Relaxed point defects in Ac2AlP3 (Pnma)

Each is one defect in a periodic cell, named by the atoms that it adds and removes. Nearby atoms may have rearranged, and its site needn't be the most stable one. Unless it was free, the lattice is the bulk crystal's, which may come from another functional.

One P vacancy (Ac24Al12P35, charge +3), loosely relaxed in r2SCAN:
71
Lattice="-11.8575 0 0 0 0 -12.4471 0 -12.5792 0" pbc="T T T"
Ac -3.794 -11.534 -12.294
Ac -3.852 -7.326 -12.272
Ac -3.853 -3.169 -12.27
P -10.276 -7.439 -11.782
P -10.276 -3.051 -11.778
P -6.612 -11.535 -10.808
P -6.571 -7.348 -10.697
P -6.572 -3.147 -10.698
Ac -0.093 -5.247 -10.326
Ac -0.225 -9.366 -10.176
Ac -0.228 -1.122 -10.173
Al -8.808 -7.342 -9.985
P -3.283 -5.243 -9.951
Al -8.806 -3.152 -9.984
P -3.323 -9.435 -9.931
P -3.328 -1.049 -9.93
Al -8.587 -11.531 -9.739
P -9.259 -9.502 -8.809
P -9.21 -5.244 -8.771
P -9.263 -0.98 -8.817
Al -2.932 -11.532 -8.712
Al -2.93 -7.319 -8.715
Al -2.932 -3.168 -8.716
Ac -6.049 -5.241 -8.388
Ac -6.022 -9.404 -8.344
Ac -6.027 -1.082 -8.346
P -0.688 -11.534 -8.014
P -0.68 -7.34 -7.993
P -0.681 -3.151 -7.996
P -4.374 -11.537 -6.877
P -4.347 -7.33 -6.867
P -4.347 -3.157 -6.868
Ac -9.847 -11.531 -6.399
Ac -9.817 -7.319 -6.395
Ac -9.817 -3.166 -6.399
Ac -2.081 -1.059 -6.051
Ac -2.082 -9.425 -6.048
Ac -2.051 -5.24 -6.018
P -7.512 -5.239 -5.573
P -7.566 -9.467 -5.541
P -7.57 -1.01 -5.543
P -11.208 -9.413 -4.516
P -11.177 -5.237 -4.502
P -11.207 -1.064 -4.519
Ac -5.817 -7.333 -4.051
Ac -5.819 -3.148 -4.05
Ac -5.848 -11.53 -4.016
P -2.717 -11.529 -3.738
Al -9.004 -9.431 -3.69
P -2.637 -7.34 -3.706
Al -8.952 -5.239 -3.738
P -2.64 -3.138 -3.704
Al -9.004 -1.052 -3.691
Al -2.993 -9.413 -2.481
P -8.57 -7.327 -2.505
Al -3.024 -5.239 -2.487
P -8.571 -3.154 -2.502
Al -2.988 -1.064 -2.477
Ac -11.847 -11.531 -2.394
P -8.697 -11.53 -2.313
Ac -11.725 -7.34 -2.162
Ac -11.728 -3.146 -2.161
P -5.22 -9.43 -1.729
P -5.256 -5.235 -1.729
P -5.216 -1.043 -1.725
P -1.516 -9.479 -0.653
P -1.561 -5.241 -0.667
P -1.506 -0.996 -0.645
Ac -7.805 -9.331 -0.226
Ac -7.972 -5.241 -0.178
Ac -7.809 -1.15 -0.222

One P vacancy (Ac24Al12P35, charge +1), relaxed in r2SCAN:
71
Lattice="-11.8575 0 0 0 0 -12.4471 0 -12.5792 0" pbc="T T T"
Ac -3.859 -7.333 -12.262
Ac -3.856 -3.156 -12.259
Ac -3.861 -11.532 -12.249
P -10.288 -7.392 -11.785
P -10.282 -3.096 -11.792
P -6.652 -11.533 -10.719
P -6.589 -7.339 -10.704
P -6.586 -3.158 -10.702
Ac -0.105 -5.238 -10.3
Ac -0.127 -9.407 -10.2
Ac -0.125 -1.088 -10.202
Al -8.953 -11.529 -10.084
Al -8.829 -7.349 -9.963
Al -8.829 -3.141 -9.964
P -3.283 -9.433 -9.937
P -3.279 -5.24 -9.941
P -3.287 -1.049 -9.939
P -9.208 -9.443 -8.751
P -9.203 -5.242 -8.762
P -9.207 -1.047 -8.764
Al -2.918 -11.531 -8.709
Al -2.913 -7.331 -8.713
Al -2.911 -3.15 -8.712
Ac -6.056 -9.448 -8.394
Ac -6.037 -5.246 -8.382
Ac -6.058 -1.036 -8.396
P -0.677 -11.534 -7.977
P -0.675 -7.339 -7.981
P -0.673 -3.145 -7.972
P -4.358 -11.535 -6.874
P -4.35 -7.346 -6.876
P -4.352 -3.148 -6.88
Ac -9.794 -11.529 -6.437
Ac -9.801 -7.332 -6.415
Ac -9.803 -3.147 -6.41
Ac -2.074 -9.43 -6.048
Ac -2.047 -5.243 -6.035
Ac -2.074 -1.055 -6.05
P -7.505 -5.236 -5.566
P -7.526 -9.448 -5.53
P -7.53 -1.02 -5.536
P -11.188 -9.425 -4.51
P -11.178 -5.246 -4.488
P -11.189 -1.054 -4.509
Ac -5.824 -7.334 -4.054
Ac -5.823 -3.142 -4.055
Ac -5.845 -11.53 -4.028
P -2.685 -11.53 -3.736
Al -8.977 -9.438 -3.702
P -2.647 -7.344 -3.699
Al -8.952 -5.245 -3.733
P -2.645 -3.139 -3.701
Al -8.977 -1.043 -3.705
Al -2.996 -9.432 -2.47
P -8.569 -7.334 -2.492
Al -3.02 -5.238 -2.481
P -8.573 -3.146 -2.5
Al -2.991 -1.045 -2.472
P -8.668 -11.532 -2.374
Ac -11.824 -11.528 -2.327
Ac -11.736 -7.343 -2.164
Ac -11.734 -3.15 -2.167
P -5.226 -9.431 -1.724
P -5.251 -5.232 -1.728
P -5.221 -1.039 -1.721
P -1.561 -5.244 -0.66
P -1.523 -9.477 -0.646
P -1.513 -1.008 -0.645
Ac -7.88 -9.394 -0.169
Ac -7.976 -5.241 -0.169
Ac -7.874 -1.095 -0.166

One P vacancy (Ac24Al12P35, charge +2, atomic moments summing to 0.3 μB), relaxed in r2SCAN:
71
Lattice="-11.8575 0 0 0 0 -12.4471 0 -12.5792 0" pbc="T T T"
Ac -3.825 -11.535 -12.27
Ac -3.854 -7.33 -12.264
Ac -3.855 -3.161 -12.263
P -10.284 -7.412 -11.788
P -10.283 -3.077 -11.788
P -6.64 -11.535 -10.758
P -6.582 -7.343 -10.693
P -6.581 -3.153 -10.696
Ac -0.101 -5.247 -10.311
Ac -0.172 -9.38 -10.188
Ac -0.171 -1.104 -10.188
Al -8.824 -7.347 -9.977
Al -8.822 -3.143 -9.977
Al -8.789 -11.531 -9.914
P -3.301 -9.435 -9.935
P -3.28 -5.241 -9.947
P -3.303 -1.048 -9.935
P -9.231 -9.469 -8.767
P -9.203 -5.242 -8.769
P -9.232 -1.017 -8.776
Al -2.925 -11.531 -8.711
Al -2.92 -7.326 -8.716
Al -2.922 -3.158 -8.715
Ac -6.037 -9.438 -8.367
Ac -6.035 -5.239 -8.383
Ac -6.04 -1.051 -8.369
P -0.683 -11.533 -7.992
P -0.677 -7.341 -7.986
P -0.676 -3.148 -7.988
P -4.364 -11.537 -6.875
P -4.349 -7.34 -6.875
P -4.35 -3.151 -6.873
Ac -9.813 -11.53 -6.416
Ac -9.808 -7.325 -6.403
Ac -9.808 -3.158 -6.404
Ac -2.078 -1.057 -6.051
Ac -2.078 -9.427 -6.047
Ac -2.049 -5.242 -6.032
P -7.507 -5.237 -5.574
P -7.543 -9.454 -5.538
P -7.547 -1.018 -5.538
P -11.194 -9.42 -4.508
P -11.177 -5.24 -4.492
P -11.196 -1.058 -4.513
Ac -5.824 -7.335 -4.056
Ac -5.825 -3.148 -4.055
Ac -5.851 -11.526 -4.027
P -2.706 -11.53 -3.738
Al -8.984 -9.434 -3.698
P -2.644 -7.34 -3.705
Al -8.949 -5.241 -3.739
P -2.644 -3.14 -3.705
Al -8.988 -1.048 -3.698
Al -2.991 -9.422 -2.478
P -8.573 -7.33 -2.5
Al -3.02 -5.239 -2.483
P -8.574 -3.151 -2.5
Al -2.984 -1.056 -2.477
Ac -11.844 -11.534 -2.357
P -8.686 -11.532 -2.343
Ac -11.737 -7.338 -2.163
Ac -11.735 -3.146 -2.164
P -5.22 -9.429 -1.728
P -5.252 -5.234 -1.729
P -5.215 -1.042 -1.729
P -1.56 -5.24 -0.662
P -1.52 -9.475 -0.649
P -1.51 -1.006 -0.643
Ac -7.841 -9.36 -0.199
Ac -7.974 -5.241 -0.174
Ac -7.838 -1.125 -0.198

One Ac vacancy (Ac23Al12P36, charge -3), relaxed in r2SCAN:
71
Lattice="-11.8575 0 0 0 0 -12.4471 0 -12.5792 0" pbc="T T T"
Ac -3.883 -11.53 -12.274
Ac -3.877 -7.337 -12.266
Ac -3.876 -3.143 -12.263
P -10.285 -11.528 -11.756
P -10.299 -7.308 -11.804
P -10.299 -3.168 -11.805
P -6.622 -11.531 -10.684
P -6.592 -7.307 -10.73
P -6.597 -3.176 -10.73
Ac -0.109 -9.434 -10.26
Ac -0.104 -5.234 -10.283
Ac -0.112 -1.042 -10.26
P -3.32 -9.413 -9.96
Al -8.834 -7.323 -9.977
Al -8.837 -3.156 -9.977
P -3.321 -1.062 -9.96
Al -8.865 -11.531 -9.876
P -3.275 -5.237 -9.931
P -9.183 -9.369 -8.792
P -9.185 -1.111 -8.79
Al -2.908 -11.527 -8.735
Al -2.916 -7.345 -8.71
P -9.21 -5.24 -8.726
Al -2.913 -3.131 -8.71
Ac -6.078 -9.433 -8.361
Ac -6.043 -5.243 -8.389
Ac -6.076 -1.044 -8.359
P -0.706 -11.529 -8.025
P -0.686 -7.336 -7.969
P -0.685 -3.143 -7.964
P -4.356 -11.532 -6.896
P -4.345 -7.337 -6.878
P -4.348 -3.149 -6.881
Ac -9.793 -7.47 -6.397
Ac -9.792 -3.008 -6.397
Ac -1.984 -9.466 -6.053
Ac -1.985 -1.007 -6.053
Ac -2.041 -5.238 -6.038
P -7.509 -5.233 -5.577
P -7.428 -9.371 -5.534
P -7.43 -1.094 -5.539
P -11.172 -5.235 -4.515
P -11.227 -9.366 -4.399
P -11.225 -1.098 -4.399
Ac -5.855 -11.528 -4.107
Ac -5.826 -7.313 -4.053
Ac -5.828 -3.154 -4.052
Al -8.981 -9.536 -3.82
Al -8.978 -0.939 -3.819
P -2.663 -11.526 -3.722
P -2.655 -7.326 -3.712
Al -8.955 -5.239 -3.747
P -2.654 -3.148 -3.717
P -8.557 -11.526 -2.471
Al -3.022 -9.424 -2.483
P -8.573 -7.341 -2.516
Al -3.023 -5.233 -2.477
P -8.576 -3.131 -2.517
Al -3.023 -1.045 -2.485
Ac -11.724 -11.526 -2.222
Ac -11.723 -7.318 -2.176
Ac -11.72 -3.16 -2.182
P -5.251 -9.427 -1.724
P -5.247 -5.23 -1.708
P -5.251 -1.039 -1.722
P -1.572 -9.433 -0.661
P -1.574 -1.044 -0.663
P -1.591 -5.236 -0.644
Ac -7.989 -5.236 -0.21
Ac -8.006 -9.424 -0.146
Ac -8.005 -1.046 -0.147

One Al vacancy (Ac24Al11P36, charge -3), relaxed in r2SCAN:
71
Lattice="-11.8575 0 0 0 0 -12.4471 0 -12.5792 0" pbc="T T T"
Ac -8.057 -9.536 -12.41
Ac -8.058 -0.945 -12.407
Ac -3.892 -11.531 -12.278
Ac -3.886 -7.344 -12.266
Ac -3.886 -3.136 -12.266
P -10.364 -11.533 -11.823
P -10.286 -7.282 -11.785
P -10.286 -3.204 -11.784
P -6.472 -11.534 -10.72
P -6.609 -7.291 -10.719
P -6.608 -3.199 -10.716
Ac -0.017 -9.441 -10.289
Ac -0.125 -5.24 -10.27
Ac -0.021 -1.038 -10.289
P -3.244 -9.413 -9.958
P -3.243 -1.064 -9.953
Al -8.852 -7.283 -9.911
P -3.283 -5.24 -9.934
Al -8.853 -3.207 -9.91
P -9.164 -9.275 -8.758
P -9.161 -1.214 -8.763
Al -2.915 -11.528 -8.734
Al -2.903 -7.344 -8.707
P -9.221 -5.246 -8.69
Al -2.902 -3.135 -8.706
Ac -6.072 -9.461 -8.472
Ac -6.073 -1.025 -8.47
Ac -6.047 -5.245 -8.381
P -0.685 -11.532 -7.967
P -0.693 -7.332 -7.934
P -0.69 -3.157 -7.934
P -4.344 -11.533 -6.893
P -4.37 -7.355 -6.89
P -4.372 -3.139 -6.891
Ac -9.754 -11.529 -6.61
Ac -9.781 -7.351 -6.417
Ac -9.782 -3.129 -6.413
Ac -2.051 -1.041 -6.05
Ac -2.049 -9.441 -6.048
Ac -2.065 -5.243 -6.049
P -7.499 -9.453 -5.561
P -7.5 -1.018 -5.562
P -7.497 -5.234 -5.543
P -11.164 -9.469 -4.515
P -11.198 -5.242 -4.467
P -11.163 -1.012 -4.513
Ac -5.836 -7.347 -4.058
Ac -5.833 -3.13 -4.056
Ac -5.829 -11.529 -4.046
P -2.661 -11.532 -3.709
Al -8.948 -9.481 -3.726
P -2.653 -7.334 -3.729
Al -8.967 -5.244 -3.723
P -2.652 -3.149 -3.73
Al -8.947 -1.004 -3.725
Al -3.04 -9.425 -2.484
P -8.582 -7.358 -2.509
Al -3.019 -5.238 -2.497
P -8.582 -3.125 -2.509
Al -3.041 -1.053 -2.486
P -8.547 -11.53 -2.448
Ac -11.732 -7.351 -2.176
Ac -11.731 -3.134 -2.177
Ac -11.738 -11.533 -2.136
P -5.246 -5.236 -1.751
P -5.268 -9.415 -1.743
P -5.269 -1.057 -1.743
P -1.579 -9.407 -0.677
P -1.576 -5.243 -0.672
P -1.583 -1.085 -0.677
Ac -7.986 -5.238 -0.189

One Al vacancy (Ac24Al11P36, charge -2, atomic moments summing to 0.5 μB), relaxed in r2SCAN:
71
Lattice="-11.8575 0 0 0 0 -12.4471 0 -12.5792 0" pbc="T T T"
Ac -8.015 -9.509 -12.419
Ac -8.015 -0.966 -12.422
Ac -3.886 -11.532 -12.273
Ac -3.887 -7.341 -12.269
Ac -3.887 -3.145 -12.267
P -10.288 -11.537 -11.759
P -10.289 -7.293 -11.784
P -10.289 -3.19 -11.782
P -6.473 -11.536 -10.734
P -6.604 -7.294 -10.718
P -6.604 -3.197 -10.715
Ac -0.053 -9.414 -10.268
Ac -0.121 -5.239 -10.274
Ac -0.059 -1.066 -10.266
P -3.25 -9.411 -9.95
Al -8.852 -7.282 -9.912
P -3.284 -5.24 -9.939
Al -8.853 -3.203 -9.912
P -3.251 -1.068 -9.946
P -9.174 -9.284 -8.766
P -9.175 -1.196 -8.77
Al -2.913 -11.528 -8.734
Al -2.911 -7.338 -8.706
P -9.219 -5.242 -8.693
Al -2.912 -3.144 -8.705
Ac -6.075 -9.459 -8.466
Ac -6.073 -1.023 -8.465
Ac -6.044 -5.244 -8.379
P -0.682 -11.532 -7.979
P -0.695 -7.326 -7.941
P -0.693 -3.162 -7.942
P -4.348 -11.531 -6.893
P -4.371 -7.352 -6.884
P -4.374 -3.137 -6.886
Ac -9.759 -11.53 -6.609
Ac -9.797 -7.349 -6.419
Ac -9.796 -3.137 -6.414
Ac -2.051 -9.435 -6.056
Ac -2.053 -1.046 -6.057
Ac -2.065 -5.242 -6.044
P -7.513 -9.464 -5.565
P -7.515 -1.013 -5.569
P -7.501 -5.238 -5.548
P -11.176 -9.467 -4.512
P -11.196 -5.242 -4.472
P -11.175 -1.013 -4.513
Ac -5.834 -7.348 -4.06
Ac -5.832 -3.133 -4.058
Ac -5.825 -11.532 -4.045
P -2.647 -11.533 -3.723
Al -8.962 -9.47 -3.723
P -2.646 -7.34 -3.722
Al -8.964 -5.245 -3.724
P -2.648 -3.145 -3.728
Al -8.961 -1.014 -3.725
Al -3.031 -9.43 -2.486
P -8.576 -7.357 -2.506
Al -3.019 -5.237 -2.493
P -8.578 -3.129 -2.508
Al -3.031 -1.052 -2.489
P -8.578 -11.532 -2.447
Ac -11.75 -11.532 -2.168
Ac -11.726 -7.347 -2.177
Ac -11.728 -3.137 -2.177
P -5.249 -5.235 -1.752
P -5.259 -9.424 -1.746
P -5.258 -1.049 -1.746
P -1.559 -9.424 -0.674
P -1.574 -5.241 -0.671
P -1.565 -1.064 -0.674
Ac -7.987 -5.236 -0.191

One interstitial P atom (Ac24Al12P37, charge +1), loosely relaxed in r2SCAN:
73
Lattice="-11.8575 0 0 0 0 -12.4471 0 -12.5792 0" pbc="T T T"
Ac -3.913 -11.534 -12.243
Ac -3.916 -7.334 -12.241
Ac -4.302 -3.143 -12.24
P -1.445 -3.148 -12.14
P -10.303 -11.533 -11.775
P -10.302 -7.336 -11.773
P -10.141 -3.148 -11.815
P -6.609 -11.533 -10.704
P -6.608 -7.346 -10.699
P -6.658 -3.15 -10.569
Ac -0.116 -9.432 -10.259
Ac -0.083 -5.205 -10.204
Ac -0.064 -1.083 -10.213
Al -8.841 -11.526 -9.956
Al -8.842 -7.349 -9.951
P -3.275 -1.001 -9.952
P -3.292 -9.435 -9.949
P -3.275 -5.291 -9.946
Al -8.863 -3.151 -9.895
Al -2.883 -3.142 -8.765
Al -2.905 -11.517 -8.703
P -9.199 -9.432 -8.731
Al -2.907 -7.356 -8.701
P -9.2 -5.262 -8.701
P -9.196 -1.029 -8.702
Ac -6.028 -9.437 -8.372
Ac -6.011 -5.265 -8.368
Ac -6.008 -1.026 -8.368
P -0.676 -11.525 -7.943
P -0.675 -7.357 -7.939
P -0.668 -3.147 -7.935
P -4.319 -3.148 -6.911
P -4.317 -11.511 -6.838
P -4.319 -7.368 -6.836
Ac -9.794 -11.516 -6.411
Ac -9.789 -7.354 -6.404
Ac -9.773 -3.145 -6.403
Ac -2.034 -9.436 -6.01
Ac -2.054 -5.245 -6.047
Ac -2.051 -1.04 -6.045
P -7.509 -9.43 -5.563
P -7.484 -5.259 -5.575
P -7.485 -1.02 -5.574
P -11.148 -5.265 -4.51
P -11.148 -1.018 -4.506
P -11.182 -9.436 -4.448
Ac -5.814 -11.511 -4.059
Ac -5.814 -7.354 -4.058
Ac -5.826 -3.144 -4.132
Al -8.939 -9.436 -3.726
Al -8.916 -5.262 -3.744
P -2.635 -3.144 -3.741
Al -8.914 -1.027 -3.742
P -2.626 -11.584 -3.599
P -2.63 -7.281 -3.605
P -8.554 -11.522 -2.498
P -8.562 -7.344 -2.506
Al -3.116 -5.16 -2.51
P -8.51 -3.145 -2.549
Al -3.117 -1.127 -2.508
Al -3.021 -9.428 -2.432
Ac -11.562 -3.148 -2.343
Ac -11.68 -11.524 -2.18
Ac -11.682 -7.346 -2.175
P -5.32 -5.253 -1.762
P -5.322 -1.023 -1.763
P -5.255 -9.427 -1.716
P -1.528 -5.071 -0.728
P -1.531 -1.221 -0.726
P -1.539 -9.435 -0.643
Ac -7.986 -9.428 -0.165
Ac -8.035 -5.255 -0.156
Ac -8.035 -1.036 -0.159

One interstitial P atom (Ac24Al12P37, charge +3), relaxed in r2SCAN:
73
Lattice="-11.8575 0 0 0 0 -12.4471 0 -12.5792 0" pbc="T T T"
Ac -3.922 -11.52 -12.235
Ac -3.921 -7.347 -12.236
P -0.885 -3.149 -12.155
Ac -4.129 -3.144 -12.126
P -10.482 -3.142 -11.952
P -10.319 -11.558 -11.774
P -10.319 -7.303 -11.774
P -6.828 -3.151 -10.764
P -6.61 -11.555 -10.712
P -6.612 -7.326 -10.714
Ac -0.118 -9.43 -10.285
Ac -0.165 -5.307 -10.055
Ac -0.148 -0.978 -10.058
Al -8.842 -11.532 -9.977
P -3.303 -9.433 -9.954
Al -8.843 -7.339 -9.977
P -3.301 -5.271 -9.918
Al -9.004 -3.151 -9.921
P -3.299 -1.02 -9.923
P -9.198 -9.435 -8.762
Al -2.932 -11.492 -8.682
Al -2.933 -7.379 -8.681
P -9.23 -5.229 -8.726
Al -2.888 -3.143 -8.711
P -9.225 -1.063 -8.731
Ac -6.036 -9.434 -8.375
Ac -6.043 -5.261 -8.366
Ac -6.041 -1.034 -8.366
P -0.704 -11.479 -7.911
P -0.702 -7.398 -7.907
P -0.677 -3.145 -7.903
P -4.361 -3.149 -6.902
P -4.346 -11.52 -6.832
P -4.342 -7.359 -6.828
Ac -9.782 -11.495 -6.427
Ac -9.777 -7.376 -6.427
Ac -9.747 -3.145 -6.419
Ac -2.051 -9.436 -5.963
Ac -2.078 -5.262 -6.031
Ac -2.075 -1.024 -6.032
P -7.488 -9.43 -5.564
P -7.477 -5.26 -5.59
P -7.479 -1.022 -5.59
P -11.14 -5.317 -4.559
P -11.141 -0.972 -4.558
P -11.167 -9.434 -4.45
Ac -5.824 -3.142 -4.108
Ac -5.807 -11.527 -4.045
Ac -5.806 -7.34 -4.043
Al -8.913 -5.278 -3.771
P -2.644 -3.144 -3.756
Al -8.913 -1.013 -3.77
Al -8.923 -9.436 -3.738
P -2.623 -11.603 -3.568
P -2.628 -7.258 -3.564
Ac -11.576 -3.146 -2.585
P -8.529 -3.146 -2.572
P -8.547 -11.527 -2.508
P -8.547 -7.346 -2.508
Al -3.067 -5.134 -2.477
Al -3.066 -1.15 -2.478
Al -3.026 -9.429 -2.413
Ac -11.67 -11.516 -2.173
Ac -11.669 -7.358 -2.175
P -5.262 -9.43 -1.708
P -5.252 -5.203 -1.689
P -5.25 -1.072 -1.689
P -1.431 -5.059 -0.69
P -1.435 -1.235 -0.687
P -1.538 -9.436 -0.637
Ac -7.99 -9.432 -0.158
Ac -8.018 -5.296 -0.224
Ac -8.02 -0.988 -0.222

One interstitial P atom (Ac24Al12P37, charge -1), relaxed in r2SCAN:
73
Lattice="-11.8575 0 0 0 0 -12.4471 0 -12.5792 0" pbc="T T T"
Ac -3.874 -11.551 -12.303
Ac -3.873 -7.367 -12.291
Ac -3.896 -3.157 -12.273
P -10.212 -11.324 -11.936
P -10.261 -3.079 -11.863
P -10.294 -7.241 -11.783
P -6.527 -11.444 -10.81
P -6.599 -7.327 -10.734
P -6.675 -3.15 -10.672
Ac -0.092 -0.772 -10.625
Ac -0.107 -9.336 -10.293
Ac -0.084 -5.119 -10.241
Al -8.769 -11.356 -10.086
P -3.281 -9.44 -9.983
Al -8.827 -7.313 -9.964
P -3.331 -5.269 -10.013
Al -8.996 -3.079 -9.874
P -3.201 -1.113 -9.92
P -9.041 -0.791 -8.965
Al -2.908 -11.526 -8.75
P -9.192 -9.386 -8.772
Al -2.913 -7.339 -8.729
P -9.211 -5.266 -8.715
Al -3.033 -3.251 -8.706
Ac -6.029 -9.449 -8.43
Ac -6.078 -5.261 -8.397
Ac -6.028 -1.045 -8.442
P -11.166 -2.263 -8.344
P -0.683 -11.456 -8.036
P -0.705 -7.346 -7.964
P -0.915 -3.553 -7.696
P -4.341 -11.554 -6.922
P -4.372 -7.383 -6.9
P -4.439 -3.177 -6.876
Ac -9.823 -11.642 -6.535
Ac -9.823 -7.386 -6.441
Ac -9.689 -3.298 -6.152
Ac -1.972 -1.101 -6.165
Ac -2.045 -9.481 -6.076
Ac -2.155 -5.392 -5.886
P -7.508 -9.485 -5.612
P -7.504 -1.087 -5.59
P -7.462 -5.354 -5.525
P -11.178 -9.471 -4.528
P -11.176 -1.081 -4.477
P -11.174 -5.347 -4.42
Ac -5.821 -11.575 -4.109
Ac -5.81 -7.42 -4.057
Ac -5.819 -3.192 -4.056
P -2.651 -11.578 -3.777
Al -8.953 -9.501 -3.788
Al -8.931 -5.356 -3.692
P -2.661 -3.192 -3.728
Al -8.939 -1.045 -3.739
P -2.657 -7.403 -3.649
P -8.577 -3.18 -2.565
Al -3.054 -1.082 -2.566
P -8.546 -11.553 -2.536
Al -3.009 -9.507 -2.499
P -8.56 -7.41 -2.505
Al -3.029 -5.256 -2.45
Ac -11.725 -11.552 -2.26
Ac -11.734 -3.185 -2.19
Ac -11.727 -7.382 -2.138
P -5.236 -9.491 -1.769
P -5.266 -1.072 -1.767
P -5.267 -5.274 -1.736
P -1.602 -1.072 -0.77
P -1.567 -9.499 -0.67
P -1.565 -5.267 -0.646
Ac -7.928 -9.378 -0.241
Ac -8.002 -5.188 -0.149
Ac -7.981 -1.021 -0.139

One interstitial Ac atom (Ac25Al12P36, charge +3), loosely relaxed in r2SCAN:
73
Lattice="-11.8575 0 0 0 0 -12.4471 0 -12.5792 0" pbc="T T T"
Ac -3.851 -11.536 -12.302
Ac -3.852 -7.336 -12.305
P -10.23 -11.497 -11.777
P -10.224 -7.38 -11.773
P -10.334 -3.147 -11.725
Ac -1.329 -3.145 -11.44
P -6.542 -11.559 -10.752
P -6.539 -7.325 -10.75
P -6.704 -3.15 -10.717
Ac -0.088 -9.443 -10.325
Al -8.732 -11.473 -9.971
P -3.245 -9.434 -9.988
Al -8.726 -7.407 -9.968
P -3.172 -5.209 -9.968
P -3.17 -1.075 -9.964
Ac -11.698 -5.542 -9.924
Al -8.873 -3.146 -9.911
Ac -11.72 -0.735 -9.916
Al -2.873 -11.495 -8.733
P -9.157 -9.437 -8.736
Al -2.874 -7.369 -8.735
P -9.062 -5.27 -8.688
P -9.069 -1.024 -8.69
Al -2.937 -3.143 -8.641
Ac -5.992 -9.433 -8.423
Ac -5.963 -5.258 -8.409
Ac -5.965 -1.038 -8.405
P -0.638 -3.145 -8.027
P -0.663 -11.418 -7.867
P -0.666 -7.451 -7.877
P -4.323 -11.535 -6.918
P -4.323 -7.338 -6.918
P -4.366 -3.149 -6.872
Ac -9.751 -11.493 -6.379
Ac -9.75 -7.377 -6.38
Ac -9.755 -3.145 -6.4
Ac -2.056 -5.262 -6.055
Ac -2.086 -9.43 -5.975
Ac -2.056 -1.024 -6.049
P -7.505 -9.432 -5.574
P -7.498 -5.252 -5.587
P -7.5 -1.031 -5.587
P -11.178 -9.433 -4.476
P -11.165 -5.267 -4.549
P -11.166 -1.019 -4.547
Ac -5.822 -11.508 -4.099
Ac -5.821 -7.363 -4.101
Ac -5.875 -3.142 -4.139
Al -8.937 -5.255 -3.753
P -2.711 -3.144 -3.796
Al -8.939 -1.036 -3.752
P -2.66 -11.537 -3.738
Al -8.949 -9.434 -3.729
P -2.659 -7.333 -3.737
Al -3.112 -5.231 -2.583
Al -3.116 -1.054 -2.583
P -8.579 -11.533 -2.524
Al -3.013 -9.432 -2.499
P -8.578 -7.338 -2.524
Ac -11.719 -3.149 -2.482
P -8.602 -3.147 -2.514
Ac -11.731 -11.509 -2.213
Ac -11.726 -7.365 -2.212
P -5.344 -5.292 -1.826
P -5.347 -0.989 -1.822
P -5.228 -9.429 -1.747
P -1.615 -5.271 -0.81
P -1.619 -1.019 -0.81
P -1.546 -9.433 -0.685
Ac -7.902 -9.434 -0.222
Ac -8.068 -5.286 -0.192
Ac -8.071 -1.002 -0.194
Ac -4.448 -3.147 -0.037

One interstitial Al atom (Ac24Al13P36, charge +3), relaxed in r2SCAN:
73
Lattice="-11.8575 0 0 0 0 -12.4471 0 -12.5792 0" pbc="T T T"
Ac -3.609 -11.334 -12.367
Ac -3.606 -3.347 -12.368
Ac -3.89 -7.34 -12.245
P -10.318 -11.518 -11.776
P -10.258 -7.337 -11.798
P -10.319 -3.154 -11.776
Al -5.52 -1.054 -11.281
P -6.57 -11.632 -10.71
P -6.579 -7.344 -10.701
P -6.566 -3.055 -10.705
Ac -0.093 -9.415 -10.265
Ac -0.093 -5.259 -10.263
Ac -0.147 -1.045 -10.26
Al -8.866 -11.588 -9.96
Al -8.811 -7.343 -9.983
Al -8.866 -3.091 -9.961
P -3.463 -1.049 -10.015
P -3.276 -9.426 -9.94
P -3.274 -5.251 -9.938
P -9.146 -9.474 -8.775
P -9.144 -5.203 -8.776
Al -2.96 -11.503 -8.711
Al -2.885 -7.339 -8.703
Al -2.96 -3.173 -8.713
P -9.225 -1.049 -8.703
Ac -6.007 -9.423 -8.354
Ac -6.007 -5.259 -8.354
Ac -6.102 -1.049 -8.054
P -0.734 -11.574 -7.986
P -0.733 -3.105 -7.989
P -0.657 -7.342 -7.949
P -4.333 -7.344 -6.879
P -4.343 -11.528 -6.833
P -4.344 -3.156 -6.835
Ac -9.823 -11.53 -6.408
Ac -9.783 -7.338 -6.431
Ac -9.825 -3.15 -6.411
Ac -2.037 -9.437 -6.04
Ac -2.041 -5.24 -6.04
Ac -2.064 -1.048 -5.974
P -7.491 -9.457 -5.558
P -7.492 -5.211 -5.559
P -7.518 -1.047 -5.468
P -11.175 -9.433 -4.523
P -11.176 -5.24 -4.526
P -11.206 -1.05 -4.49
Ac -5.814 -7.336 -4.08
Ac -5.857 -11.513 -3.986
Ac -5.858 -3.163 -3.986
P -2.621 -7.338 -3.76
Al -8.958 -9.422 -3.748
Al -8.958 -5.255 -3.749
Al -9.014 -1.053 -3.719
P -2.723 -11.559 -3.613
P -2.721 -3.12 -3.615
P -8.604 -11.522 -2.508
Al -3.008 -9.365 -2.511
P -8.548 -7.339 -2.513
Al -3.007 -5.309 -2.511
P -8.601 -3.158 -2.504
Al -3.02 -1.048 -2.358
Ac -11.748 -11.506 -2.207
Ac -11.676 -7.341 -2.221
Ac -11.747 -3.176 -2.205
P -5.235 -9.401 -1.732
P -5.234 -5.269 -1.731
P -5.248 -1.047 -1.332
P -1.505 -9.358 -0.702
P -1.503 -5.323 -0.701
P -1.473 -1.05 -0.636
Ac -8.33 -1.046 -0.291
Ac -7.971 -9.424 -0.187
Ac -7.971 -5.247 -0.182
